Relaxed structures: Fm-3m CaS(100) on I4/mcm BaTe2(101)

8 cells of CaS(100) on 3 of BaTe2(101), with [010] along [10-1]; the film is strained by +1.0% and −4.9% in the plane and +0.9% along its normal. The learned potential PET-MAD placed the film on the substrate, for up to three pairs of terminations. DFT then relaxed up to 6 Å on each side of the interface, with the rest of the substrate held and the rest of the film rigid, and the same atoms of each slab alone.

The interface (24 Ba, 56 Ca, 56 S and 48 Te atoms), relaxed in r2SCAN+rVV10:
184
Lattice="-9.7266 6.1039 0 -0.8824 -12.2078 0 0 0 56" pbc="T T F"
Te -3.507 -6.352 7.55
Te -6.455 -0.248 7.55
Te -9.403 5.856 7.55
Ba -3.322 -10.136 8.278
Ba -6.27 -4.032 8.278
Ba -9.218 2.072 8.278
Te -5.899 -7.662 8.697
Te -8.847 -1.558 8.697
Te -2.068 -1.558 8.697
Te -1.106 -8.9 10.544
Te -4.054 -2.796 10.544
Te -7.003 3.308 10.544
Ba -10.292 -6.286 11.016
Ba -3.513 -6.286 11.016
Ba -6.461 -0.182 11.016
Te -6.916 -5.294 11.659
Te -9.864 0.81 11.659
Te -3.085 0.81 11.659
Te -3.981 -9.098 13.249
Te -6.929 -2.994 13.249
Te -9.877 3.11 13.249
Ba -0.592 -8.136 13.883
Ba -3.54 -2.033 13.883
Ba -6.488 4.071 13.883
Te -9.71 -5.503 14.517
Te -2.931 -5.503 14.517
Te -5.88 0.601 14.517
Te -5.03 -6.516 16.055
Te -7.979 -0.412 16.055
Te -1.2 -0.413 16.055
Ba -7.37 -3.883 16.689
Ba -0.592 -3.883 16.689
Ba -3.54 2.221 16.689
Te -1.033 -9.025 17.323
Te -3.981 -2.921 17.323
Te -6.929 3.183 17.323
Te -7.811 -6.694 18.86
Te -1.033 -6.694 18.86
Te -3.981 -0.59 18.86
Ba -4.422 -5.733 19.494
Ba -7.37 0.371 19.494
Ba -0.592 0.371 19.494
Te -3.814 -9.203 20.128
Te -6.762 -3.099 20.128
Te -9.71 3.005 20.128
Te -8.861 -4.113 21.665
Te -2.082 -4.113 21.665
Te -5.03 1.991 21.665
Ba -1.474 -7.583 22.299
Ba -4.422 -1.479 22.299
Ba -7.37 4.625 22.299
Te -4.863 -6.621 22.933
Te -7.811 -0.517 22.933
Te -1.033 -0.517 22.933
Te -7.72 1.853 24.442
Te -4.702 -4.318 24.483
Te -1.836 -10.446 24.563
Ba -5.173 -9.438 24.979
Ba -1.388 -3.367 25.099
Ba -8.049 -3.366 25.191
Te -7.762 -6.747 25.721
Te -3.988 -0.866 25.721
Te -0.618 -6.917 25.755
Te -2.773 -8.049 27.233
Te -5.558 -1.978 27.763
Ba -7.711 0.897 27.886
Ba -5.218 -5.737 27.961
Te -8.766 -5.489 28.02
Ba -1.976 0.776 28.007
Te -4.884 2.782 28.177
Te -9.861 3.874 28.165
Te -1.602 -4.606 28.334
S -7.061 0.379 31.048
S -9.896 -4.238 31.129
S -5.986 -3.52 31.122
S -2.986 1.041 31.137
Ca -2.574 -8.753 31.23
S -4.974 -7.158 31.173
Ca -4.575 -1.195 31.154
Ca -5.503 2.673 31.199
Ca -7.483 -5.772 31.301
Ca -8.432 -1.966 31.324
Ca -9.525 1.941 31.299
S -1.07 -6.563 31.403
Ca -3.444 -4.959 31.4
S -2.181 -2.634 31.438
Ca -0.569 -0.516 31.394
S -7.917 4.115 31.417
S -2.571 -8.811 34.093
Ca -4.992 -7.268 34.084
Ca -1.112 -6.524 34.149
S -7.426 -5.733 34.123
Ca -9.862 -4.216 34.097
Ca -5.972 -3.463 34.08
S -8.389 -1.947 34.11
S -4.59 -1.15 34.066
Ca -6.991 0.375 34.064
Ca -3.097 1.098 34.064
S -9.415 1.877 34.147
S -5.501 2.624 34.084
S -3.554 -4.985 34.167
Ca -2.132 -2.678 34.17
S -0.659 -0.403 34.167
Ca -7.944 4.148 34.153
Ca -2.555 -8.8 36.974
S -4.986 -7.274 36.974
S -1.118 -6.511 36.974
Ca -7.418 -5.748 36.974
Ca -3.55 -4.985 36.974
S -9.85 -4.222 36.974
S -5.982 -3.459 36.974
S -2.114 -2.696 36.974
Ca -8.413 -1.933 36.974
Ca -4.545 -1.17 36.974
Ca -0.677 -0.407 36.974
S -6.977 0.356 36.974
S -3.109 1.119 36.974
Ca -9.409 1.882 36.974
Ca -5.54 2.645 36.974
S -7.972 4.171 36.974
S -2.555 -8.8 39.843
Ca -4.986 -7.274 39.843
Ca -1.118 -6.511 39.843
S -7.418 -5.748 39.843
S -3.55 -4.985 39.843
Ca -9.85 -4.222 39.843
Ca -5.982 -3.459 39.843
Ca -2.114 -2.696 39.843
S -8.413 -1.933 39.843
S -4.545 -1.17 39.843
S -0.677 -0.407 39.843
Ca -6.977 0.356 39.843
Ca -3.109 1.119 39.843
S -9.409 1.882 39.843
S -5.54 2.645 39.843
Ca -7.972 4.171 39.843
Ca -2.555 -8.8 42.711
S -4.986 -7.274 42.711
S -1.118 -6.511 42.711
Ca -7.418 -5.748 42.711
Ca -3.55 -4.985 42.711
S -9.85 -4.222 42.711
S -5.982 -3.459 42.711
S -2.114 -2.696 42.711
Ca -8.413 -1.933 42.711
Ca -4.545 -1.17 42.711
Ca -0.677 -0.407 42.711
S -6.977 0.356 42.711
S -3.109 1.119 42.711
Ca -9.409 1.882 42.711
Ca -5.54 2.645 42.711
S -7.972 4.171 42.711
S -2.552 -8.799 45.554
Ca -4.981 -7.276 45.586
Ca -1.113 -6.513 45.586
S -7.415 -5.747 45.554
S -3.547 -4.984 45.554
Ca -9.845 -4.224 45.586
Ca -5.977 -3.461 45.586
Ca -2.108 -2.698 45.586
S -8.411 -1.932 45.554
S -4.543 -1.169 45.554
S -0.674 -0.406 45.554
Ca -6.972 0.354 45.586
Ca -3.104 1.117 45.586
S -9.406 1.883 45.554
S -5.538 2.646 45.554
Ca -7.967 4.169 45.586
Ca -2.55 -8.803 48.369
Ca -7.414 -5.751 48.369
Ca -3.545 -4.988 48.369
Ca -8.409 -1.936 48.369
Ca -4.541 -1.173 48.369
Ca -0.673 -0.41 48.369
Ca -9.404 1.879 48.369
Ca -5.536 2.642 48.369
S -4.982 -7.276 48.456
S -1.114 -6.513 48.456
S -9.845 -4.224 48.456
S -5.977 -3.461 48.456
S -2.109 -2.698 48.456
S -6.972 0.354 48.456
S -3.104 1.117 48.456
S -7.968 4.169 48.456

The strained slab of Fm-3m CaS(100) alone (56 Ca and 56 S atoms), relaxed in r2SCAN+rVV10:
112
Lattice="-9.7266 6.1039 0 -0.8824 -12.2078 0 0 0 30.24" pbc="T T F"
S -4.988 -7.252 6.508
S -1.12 -6.489 6.508
S -9.852 -4.2 6.508
S -5.983 -3.437 6.508
S -2.116 -2.674 6.508
S -6.979 0.378 6.508
S -3.111 1.141 6.508
S -7.974 4.193 6.508
Ca -2.556 -8.778 6.605
Ca -7.419 -5.726 6.605
Ca -3.552 -4.963 6.605
Ca -8.415 -1.911 6.605
Ca -4.547 -1.148 6.605
Ca -0.679 -0.385 6.605
Ca -9.41 1.904 6.605
Ca -5.542 2.667 6.605
S -2.558 -8.777 9.403
Ca -4.989 -7.251 9.381
Ca -1.122 -6.488 9.381
S -7.421 -5.725 9.403
S -3.553 -4.962 9.403
Ca -9.852 -4.199 9.381
Ca -5.984 -3.436 9.381
Ca -2.116 -2.673 9.381
S -8.416 -1.91 9.403
S -4.548 -1.147 9.403
S -0.68 -0.384 9.403
Ca -6.98 0.379 9.381
Ca -3.112 1.142 9.38
S -9.412 1.905 9.403
S -5.544 2.668 9.403
Ca -7.975 4.194 9.38
Ca -2.559 -8.775 12.25
S -4.991 -7.249 12.25
S -1.123 -6.486 12.25
Ca -7.422 -5.723 12.25
Ca -3.554 -4.96 12.25
S -9.854 -4.197 12.25
S -5.986 -3.434 12.25
S -2.118 -2.671 12.25
Ca -8.417 -1.908 12.25
Ca -4.549 -1.145 12.25
Ca -0.681 -0.382 12.25
S -6.981 0.38 12.25
S -3.113 1.144 12.25
Ca -9.413 1.906 12.25
Ca -5.545 2.67 12.25
S -7.976 4.196 12.25
S -2.559 -8.775 15.119
Ca -4.991 -7.249 15.119
Ca -1.123 -6.486 15.119
S -7.422 -5.723 15.119
S -3.554 -4.96 15.119
Ca -9.854 -4.197 15.119
Ca -5.986 -3.434 15.119
Ca -2.118 -2.671 15.119
S -8.417 -1.908 15.119
S -4.549 -1.145 15.119
S -0.681 -0.382 15.119
Ca -6.981 0.38 15.119
Ca -3.113 1.144 15.119
S -9.413 1.906 15.119
S -5.545 2.67 15.119
Ca -7.976 4.196 15.119
Ca -2.559 -8.775 17.988
S -4.991 -7.249 17.988
S -1.123 -6.486 17.988
Ca -7.422 -5.723 17.988
Ca -3.554 -4.96 17.988
S -9.854 -4.197 17.988
S -5.986 -3.434 17.988
S -2.118 -2.671 17.988
Ca -8.417 -1.908 17.988
Ca -4.549 -1.145 17.988
Ca -0.681 -0.382 17.988
S -6.981 0.38 17.988
S -3.113 1.144 17.988
Ca -9.413 1.906 17.988
Ca -5.545 2.67 17.988
S -7.976 4.196 17.988
S -2.556 -8.774 20.831
S -7.42 -5.722 20.831
S -3.552 -4.959 20.831
S -8.415 -1.907 20.831
S -4.547 -1.144 20.831
S -0.679 -0.381 20.831
S -9.41 1.908 20.831
S -5.542 2.671 20.831
Ca -4.985 -7.251 20.862
Ca -1.117 -6.488 20.862
Ca -9.849 -4.199 20.862
Ca -5.981 -3.436 20.862
Ca -2.113 -2.673 20.862
Ca -6.976 0.379 20.862
Ca -3.108 1.142 20.862
Ca -7.971 4.194 20.862
Ca -2.554 -8.778 23.646
Ca -7.418 -5.726 23.646
Ca -3.55 -4.963 23.646
Ca -8.413 -1.911 23.646
Ca -4.545 -1.148 23.646
Ca -0.677 -0.385 23.646
Ca -9.408 1.904 23.646
Ca -5.54 2.667 23.646
S -4.986 -7.251 23.732
S -1.118 -6.488 23.732
S -9.85 -4.199 23.732
S -5.981 -3.436 23.732
S -2.113 -2.673 23.732
S -6.977 0.379 23.732
S -3.109 1.142 23.732
S -7.972 4.194 23.732
